Relaxed structures from a DFT study of the gas-phase abstraction Pt(CH3)2(cod) + OH → Pt(cyclo[CH2CH2CHCHCH2CHCHCH])(CH3)2 + H2O; cod: 1,5-cyclooctadiene

They can include metastable forms and fragments. Learned potentials proposed many of the starting structures.

The products' complex (10 C, 19 H, 1 O and 1 Pt atoms, doublet), relaxed in ωB97X-D3(BJ):
31
pbc="F F F"
Pt 0.251 0.31 -0.752
C -0.346 0.367 -2.716
H -0.1 -0.589 -3.211
H 0.173 1.162 -3.274
H -1.433 0.528 -2.819
C 2.162 0.591 -1.449
H 2.922 0.268 -0.716
H 2.35 0.065 -2.4
H 2.315 1.667 -1.642
C 0.866 -0.408 1.307
H 1.822 -0.903 1.114
C 0.855 0.974 1.298
H 1.818 1.47 1.134
C -0.253 1.876 1.792
H -0.142 2.051 2.878
H -0.115 2.856 1.308
C -1.663 1.354 1.475
H -1.992 0.634 2.237
H -2.373 2.194 1.533
C -1.777 0.718 0.098
H -2.294 1.311 -0.662
C -1.736 -0.672 -0.129
H -2.218 -1.045 -1.038
C -1.226 -1.658 0.759
H -1.393 -2.709 0.507
H 0.918 -2.037 -1.005
C -0.228 -1.329 1.84
H 0.244 -2.262 2.176
H -0.708 -0.887 2.73
O 1.265 -2.94 -0.896
H 2.036 -2.957 -1.475

The reactants' complex (10 C, 19 H, 1 O and 1 Pt atoms, doublet), relaxed in ωB97X-D3(BJ):
31
pbc="F F F"
Pt 0.164 0.532 -0.764
C 1.648 0.671 -2.172
H 2.615 0.359 -1.744
H 1.757 1.694 -2.564
H 1.405 0.008 -3.02
C -0.869 1.892 -1.893
H -0.952 1.541 -2.934
H -1.886 2.053 -1.496
H -0.349 2.862 -1.896
C -1.72 -0.294 0.237
H -2.487 -0.031 -0.5
C -1.232 0.724 1.029
H -1.635 1.729 0.871
C -0.36 0.576 2.254
H -0.998 0.425 3.144
H 0.158 1.535 2.379
C 0.695 -0.544 2.169
H 0.271 -1.511 2.478
H 1.49 -0.319 2.896
C 1.342 -0.698 0.804
H 2.329 -0.244 0.686
C 0.908 -1.545 -0.191
H 1.609 -1.771 -1
C -0.33 -2.42 -0.15
H -0.087 -3.381 0.338
H -0.591 -2.665 -1.192
C -1.552 -1.777 0.532
H -1.512 -1.926 1.62
H -2.457 -2.302 0.192
O 1.152 2.131 0.3
H 1.475 2.697 -0.413
